Relaxed surfaces of BiZr35TiNi11N12 (Pmm2)

Miller indices refer to the conventional cell with roughly a = 10.0 Å, b = 8.8 Å, c = 11.2 Å. A slab's termination, or an adsorbate's site, needn't be the most stable one. Unless it was free, the lattice is the bulk crystal's, which may come from another functional.

A (101) slab (2 Bi, 24 N, 22 Ni, 2 Ti and 70 Zr atoms), relaxed in r2SCAN with the first 40 atoms held:
120
Lattice="8.7853 0 0 0 14.9823 0 0 0 28.6425" pbc="T T F"
Ni 0 3.221 12.448
Ni 0 10.507 12.387
Zr 0 0.562 12.582
Ti 0 7.951 12.673
Zr 1.747 12.777 12.684
Zr 7.038 12.777 12.684
Zr 1.667 5.295 12.856
Zr 7.119 5.295 12.856
N 2.173 -0.001 13.084
N 6.613 -0.001 13.084
N 2.158 7.491 13.084
N 6.627 7.491 13.084
Zr 2.744 2.213 13.325
Zr 6.042 2.213 13.325
Zr 2.703 9.669 13.332
Zr 6.082 9.669 13.332
Zr 4.393 6.948 13.567
Zr 4.393 14.414 13.59
Ni 4.393 4.294 13.7
Ni 4.393 11.73 13.694
Ni 0 5.407 14.943
Bi 0 12.851 14.985
Zr 0 2.794 15.061
Zr 0 10.022 15.09
Zr 1.747 0.146 15.319
Zr 7.038 0.146 15.319
Zr 1.667 7.467 15.291
Zr 7.119 7.467 15.291
N 2.194 2.266 15.551
N 6.591 2.266 15.551
N 2.204 9.681 15.572
N 6.581 9.681 15.572
Zr 2.741 4.439 15.806
Zr 6.044 4.439 15.806
Zr 2.748 11.893 15.84
Zr 6.037 11.893 15.84
Zr 4.393 1.716 16.043
Zr 4.393 9.173 16.042
Ni 4.393 6.515 16.19
Ni 4.393 14.006 16.245
Bi 0 6.135 6.856
Ni 0 13.724 7.686
Zr 0 3.401 7.808
Zr 0 11.122 7.783
Zr 1.709 0.838 8.009
Zr 7.077 0.838 8.009
Zr 1.613 8.444 8.089
Zr 7.172 8.444 8.089
N 2.18 10.535 8.138
N 6.606 10.535 8.138
N 2.191 3.001 8.157
N 6.594 3.001 8.157
Zr 2.738 12.711 8.445
Zr 6.047 12.711 8.445
Zr 2.7 5.214 8.463
Zr 6.085 5.214 8.463
Zr 4.393 2.549 8.692
Zr 4.393 10.006 8.67
Ni 4.393 14.809 8.71
Ni 4.393 7.317 8.775
Ni 0 0.94 9.864
Zr 0 5.784 10.121
Ni 0 8.513 10.103
Zr 0 13.267 10.091
Zr 1.656 3.055 10.419
Zr 7.129 3.055 10.419
Zr 1.677 10.571 10.411
Zr 7.108 10.571 10.411
N 2.205 5.249 10.625
N 6.58 5.249 10.625
N 2.219 12.765 10.561
N 6.566 12.765 10.561
Zr 2.744 -0.001 10.861
Zr 6.041 -0.001 10.861
Zr 2.705 7.464 10.88
Zr 6.081 7.464 10.88
Zr 4.393 4.711 11.101
Zr 4.393 12.185 11.079
Ni 4.393 2.054 11.223
Ni 4.393 9.506 11.246
Ni 0 7.673 17.408
Zr 0 5.028 17.527
Ni 0 0.222 17.58
Zr 1.674 2.262 17.771
Zr 7.111 2.262 17.771
Zr 1.661 9.701 17.804
Zr 7.125 9.701 17.804
Zr 0 12.449 17.778
N 2.174 4.467 18.024
N 6.612 4.467 18.024
N 2.189 11.92 18.067
N 6.596 11.92 18.067
Zr 2.736 6.671 18.242
Zr 6.049 6.671 18.242
Zr 2.704 14.16 18.256
Zr 6.081 14.16 18.256
Zr 4.393 3.97 18.484
Zr 4.393 11.452 18.502
Ni 4.393 1.27 18.818
Ni 4.393 8.777 18.786
Ni 0 2.257 19.846
Ni 0 9.875 19.947
Ti 0 14.564 19.925
Zr 0 7.164 19.986
Zr 1.665 4.476 20.158
Zr 7.121 4.476 20.158
Zr 1.698 11.97 20.236
Zr 7.087 11.97 20.236
N 2.207 6.631 20.526
N 6.578 6.631 20.526
N 2.14 14.14 20.517
N 6.645 14.14 20.517
Zr 2.648 1.278 20.652
Zr 6.138 1.278 20.652
Zr 2.734 8.778 20.677
Zr 6.051 8.778 20.677
Zr 4.393 13.611 20.847
Ni 4.393 3.393 20.864
Zr 4.393 6.069 20.858
Ni 4.393 10.935 20.915

A (101) slab (2 Bi, 24 N, 22 Ni, 2 Ti and 70 Zr atoms), relaxed in r2SCAN with the first 40 atoms held:
120
Lattice="8.7853 0 0 0 14.9823 0 0 0 28.7316" pbc="T T F"
Ni 0 5.407 12.487
Bi 0 12.851 12.529
Zr 0 2.794 12.605
Zr 0 10.022 12.634
Zr 1.667 7.467 12.835
Zr 7.119 7.467 12.835
Zr 1.747 0.146 12.863
Zr 7.038 0.146 12.863
N 2.194 2.266 13.096
N 6.591 2.266 13.096
N 2.204 9.681 13.116
N 6.581 9.681 13.116
Zr 2.741 4.439 13.35
Zr 6.044 4.439 13.35
Zr 2.748 11.893 13.384
Zr 6.037 11.893 13.384
Zr 4.393 1.716 13.587
Zr 4.393 9.173 13.586
Ni 4.393 6.515 13.734
Ni 4.393 14.006 13.789
Ni 0 7.637 14.943
Zr 0 4.992 15.069
Ni 0 0.182 15.153
Zr 1.663 2.244 15.309
Zr 7.122 2.244 15.309
Zr 1.649 9.704 15.336
Zr 7.137 9.704 15.336
Zr 0 12.425 15.327
N 2.194 4.445 15.538
N 6.591 4.445 15.538
N 2.204 11.907 15.612
N 6.581 11.907 15.612
Zr 2.744 6.651 15.844
Zr 6.042 6.651 15.844
Zr 2.703 14.131 15.878
Zr 6.082 14.131 15.878
Zr 4.393 3.894 16.029
Zr 4.393 11.383 16.063
Ni 4.393 1.204 16.236
Ni 4.393 8.73 16.205
Zr 0 13.354 7.712
Ni 0 1.026 7.799
Zr 0 5.857 7.817
Zr 1.65 10.609 7.944
Zr 7.135 10.609 7.944
Zr 1.669 3.145 7.989
Zr 7.116 3.145 7.989
Ni 0 8.493 7.994
N 2.167 12.771 8.054
N 6.618 12.771 8.054
N 2.168 5.299 8.15
N 6.617 5.299 8.15
Zr 2.687 7.466 8.524
Zr 6.099 7.466 8.524
Zr 2.735 14.97 8.48
Zr 6.05 14.97 8.48
Zr 4.393 12.273 8.596
Ni 4.393 2.104 8.736
Zr 4.393 4.791 8.681
Ni 4.393 9.578 8.789
Ni 0 10.471 9.823
Ni 0 3.12 9.857
Zr 0 0.467 10.171
Ti 0 7.895 10.271
Zr 1.755 12.728 10.259
Zr 7.03 12.728 10.259
Zr 1.642 5.263 10.426
Zr 7.144 5.263 10.426
N 2.171 7.462 10.635
N 6.614 7.462 10.635
N 2.205 14.961 10.627
N 6.58 14.961 10.627
Zr 2.735 2.214 10.856
Zr 6.05 2.214 10.856
Zr 2.685 9.671 10.868
Zr 6.1 9.671 10.868
Zr 4.393 6.908 11.127
Ni 4.393 4.252 11.223
Ni 4.393 11.685 11.161
Zr 4.393 14.361 11.156
Ni 0 2.267 17.374
Ni 0 9.926 17.447
Zr 0 7.278 17.51
Ti 0 14.613 17.598
Zr 1.636 4.439 17.78
Zr 7.15 4.439 17.78
Zr 1.672 11.932 17.845
Zr 7.113 11.932 17.845
N 2.16 6.664 18.038
N 6.626 6.664 18.038
N 2.126 14.154 18.056
N 6.659 14.154 18.056
Zr 2.699 1.36 18.235
Zr 6.087 1.36 18.235
Zr 2.743 8.897 18.242
Zr 6.042 8.897 18.242
Zr 4.393 6.144 18.51
Zr 4.393 13.655 18.499
Ni 4.393 3.449 18.728
Ni 4.393 10.999 18.804
Zr 0 1.781 19.958
Zr 0 9.4 20.005
Ni 0 12.037 19.958
Zr 1.717 6.798 20.16
Zr 7.068 6.798 20.16
Zr 1.652 14.144 20.181
Zr 7.133 14.144 20.181
N 2.224 1.31 20.49
N 6.561 1.31 20.49
N 2.216 8.886 20.548
N 6.569 8.886 20.548
Zr 2.785 3.45 20.657
Zr 6 3.45 20.657
Zr 2.731 11.022 20.691
Zr 6.054 11.022 20.691
Zr 4.393 0.774 20.866
Ni 4.393 5.688 20.915
Zr 4.393 8.333 20.876
Ni 4.393 13.132 20.897
Bi 0 4.527 21.086

A (011) slab (2 Bi, 24 N, 22 Ni, 2 Ti and 70 Zr atoms), relaxed in r2SCAN with the first 48 atoms held:
120
Lattice="9.9736 0 0 0 14.219 0 0 0 28.0014" pbc="T T F"
Zr 0 6.986 11.822
Zr 3.351 7.005 11.78
Zr 6.622 7.005 11.78
N 0 1.343 12.302
N 3.351 1.318 12.255
N 6.623 1.318 12.255
Ni 1.709 4.942 12.307
Ni 4.987 4.943 12.308
Ni 8.265 4.942 12.307
N 1.672 8.48 12.303
N 4.987 8.491 12.254
N 8.302 8.48 12.303
Ni 1.67 11.997 12.264
Ni 4.987 12.02 12.282
Ni 8.304 11.997 12.264
Zr 0 9.971 12.769
Zr 3.356 9.963 12.786
Zr 6.618 9.963 12.786
Zr 1.765 2.165 13.489
Zr 8.208 2.165 13.489
Zr 0 13.627 13.545
Zr 3.336 13.615 13.535
Zr 6.637 13.615 13.535
Zr 4.987 2.161 13.594
Zr 3.351 4.918 14.437
Zr 6.622 4.918 14.437
Zr 0 4.954 14.408
Zr 1.66 7.671 14.452
Zr 4.987 7.681 14.46
Zr 8.314 7.671 14.452
Zr 4.987 11.346 15.239
Zr 1.653 11.352 15.247
Zr 8.32 11.352 15.247
N 1.672 5.775 15.745
N 8.302 5.775 15.745
Ni 0 9.302 15.733
Ni 3.319 9.308 15.738
Ni 6.655 9.308 15.738
N 3.351 12.825 15.706
N 6.623 12.825 15.706
N 0 12.877 15.719
Bi 0 2.246 15.775
Ni 3.499 2.262 15.788
Ni 6.475 2.262 15.788
N 4.987 5.729 15.768
Zr 1.765 0.005 16.237
Zr 8.208 0.005 16.237
Zr 4.987 0.106 16.209
Zr 0 10.596 7.587
Zr 4.987 13.078 7.708
Zr 1.677 13.196 7.727
Zr 8.297 13.196 7.727
Zr 3.385 10.3 7.776
Zr 6.589 10.3 7.776
Bi 0 7.738 7.906
Zr 1.648 2.62 8.41
Zr 4.987 2.616 8.378
Zr 8.326 2.62 8.41
Ni 0 0.544 8.835
Ni 3.356 0.535 8.816
Ni 6.617 0.535 8.816
N 0 4.078 8.813
N 3.315 4.093 8.762
N 6.659 4.093 8.762
N 1.669 11.206 8.829
N 8.305 11.206 8.829
N 4.987 11.155 8.944
Ni 3.657 7.854 9.067
Ni 6.316 7.854 9.067
Zr 1.705 5.528 9.303
Zr 4.987 5.531 9.312
Zr 8.269 5.528 9.303
Zr 1.672 9.267 10.154
Zr 8.302 9.267 10.154
Zr 0 12.014 10.207
Zr 3.318 12.035 10.204
Zr 6.655 12.035 10.204
Ti 4.987 9.409 10.296
Zr 1.654 0.533 10.926
Zr 4.987 0.533 10.926
Zr 8.32 0.533 10.926
Zr 0 3.323 11.045
Zr 3.336 3.283 10.987
Zr 6.638 3.283 10.987
Ti 4.987 3.908 17.053
Zr 1.806 3.961 17.121
Zr 8.167 3.961 17.121
Zr 0 6.584 17.094
Zr 3.357 6.594 17.078
Zr 6.617 6.594 17.078
Zr 1.657 9.29 17.837
Zr 4.987 9.278 17.833
Zr 8.317 9.29 17.837
Zr 3.338 12.013 17.859
Zr 6.636 12.013 17.859
Zr 0 12.076 17.875
Zr 0 1.55 18.718
Zr 3.35 1.576 18.679
Zr 6.624 1.576 18.679
Ni 1.704 13.552 19.094
Ni 4.987 13.569 19.077
Ni 8.27 13.552 19.094
N 4.987 3.057 19.195
Ni 1.679 6.58 19.181
Ni 4.987 6.604 19.202
Ni 8.294 6.58 19.181
N 0 10.142 19.191
N 3.326 10.117 19.185
N 6.648 10.117 19.185
N 1.673 3.034 19.264
N 8.301 3.034 19.264
Zr 0 4.496 19.628
Zr 3.364 4.509 19.641
Zr 6.609 4.509 19.641
Zr 0 8.162 20.306
Zr 3.321 8.181 20.331
Zr 6.652 8.181 20.331
Zr 1.669 10.945 20.329
Zr 8.305 10.945 20.329
Zr 4.987 10.951 20.326

A (010) slab (2 Bi, 24 N, 22 Ni, 2 Ti and 70 Zr atoms), relaxed in r2SCAN with the first 60 atoms held:
120
Lattice="9.9736 0 0 0 11.1802 0 0 0 30.9221" pbc="T T F"
Zr 3.351 0.69 11.893
Zr 6.623 0.69 11.893
Zr 0 0.761 11.893
Ni 1.709 2.833 11.893
Ni 4.987 2.835 11.893
Ni 8.265 2.833 11.893
Zr 1.66 6.304 11.893
Zr 4.987 6.317 11.893
Zr 8.314 6.304 11.893
Ni 0 8.378 11.893
Ni 3.319 8.387 11.893
Ni 6.655 8.387 11.893
Zr 0 4.141 13.537
Zr 1.653 9.69 13.542
Zr 4.987 9.68 13.544
Zr 8.32 9.69 13.542
Zr 3.351 4.13 13.582
Zr 6.622 4.13 13.582
N 0 0.001 14.113
N 1.672 5.613 14.081
N 4.987 5.591 14.127
N 8.302 5.613 14.081
N 3.351 11.132 14.091
N 6.623 11.132 14.091
Zr 1.765 1.38 14.538
Zr 8.208 1.38 14.538
Zr 4.987 1.442 14.622
Zr 0 7.073 14.637
Zr 3.356 7.078 14.619
Zr 6.618 7.078 14.619
Bi 0 2.857 16.285
Ni 3.499 2.877 16.285
Ni 6.475 2.877 16.285
Zr 1.805 5.037 16.285
Ti 4.987 4.974 16.285
Zr 8.169 5.037 16.285
Ni 1.67 8.354 16.285
Ni 4.987 8.383 16.285
Ni 8.304 8.354 16.285
Zr 0 10.427 16.285
Zr 3.336 10.412 16.285
Zr 6.637 10.412 16.285
Zr 4.987 1.442 17.948
Zr 0 7.073 17.934
Zr 1.765 1.38 18.033
Zr 8.208 1.38 18.033
Zr 3.356 7.078 17.952
Zr 6.618 7.078 17.952
N 4.987 5.591 18.443
N 0 0.001 18.458
N 1.672 5.613 18.489
N 8.302 5.613 18.489
N 3.351 11.132 18.48
N 6.623 11.132 18.48
Zr 0 4.141 19.033
Zr 3.351 4.13 18.988
Zr 6.622 4.13 18.988
Zr 1.653 9.69 19.029
Zr 4.987 9.68 19.026
Zr 8.32 9.69 19.029
Bi 0 2.644 6.923
Zr 3.328 10.41 7.631
Zr 6.646 10.41 7.631
Zr 0 10.523 7.613
Zr 1.769 5.025 7.652
Zr 8.205 5.025 7.652
Ni 4.987 8.44 7.674
Ni 1.619 8.485 7.697
Ni 8.355 8.485 7.697
Ni 3.611 3.122 7.799
Ni 6.363 3.122 7.799
Ti 4.987 5.154 7.822
Zr 0 7.061 9.146
Zr 4.987 1.415 9.209
Zr 1.74 1.456 9.153
Zr 8.234 1.456 9.153
Zr 3.322 7.121 9.192
Zr 6.652 7.121 9.192
N 0 0.038 9.693
N 1.667 5.589 9.726
N 8.307 5.589 9.726
N 3.319 11.152 9.711
N 6.655 11.152 9.711
N 4.987 5.62 9.762
Zr 0 4.101 10.226
Zr 3.335 4.115 10.236
Zr 6.639 4.115 10.236
Zr 1.65 9.715 10.236
Zr 4.987 9.689 10.245
Zr 8.324 9.715 10.236
Zr 3.338 0.741 20.644
Zr 6.635 0.741 20.644
Zr 0 0.771 20.616
Zr 1.664 6.357 20.625
Zr 4.987 6.365 20.622
Zr 8.31 6.357 20.625
Ni 1.664 2.923 20.79
Ni 4.987 2.925 20.772
Ni 8.309 2.923 20.79
Ni 0 8.495 20.797
Ni 3.316 8.5 20.821
Ni 6.657 8.5 20.821
Zr 3.327 4.249 22.377
Zr 6.647 4.249 22.377
Zr 0 4.255 22.39
Zr 1.659 9.846 22.413
Zr 4.987 9.842 22.418
Zr 8.315 9.846 22.413
N 0 0.168 22.917
N 3.323 0.162 22.94
N 6.65 0.162 22.94
N 1.662 5.753 22.915
N 4.987 5.751 22.909
N 8.311 5.753 22.915
Zr 1.664 1.535 23.218
Zr 4.987 1.53 23.233
Zr 8.309 1.535 23.218
Zr 0 7.119 23.229
Zr 3.324 7.112 23.228
Zr 6.65 7.112 23.228
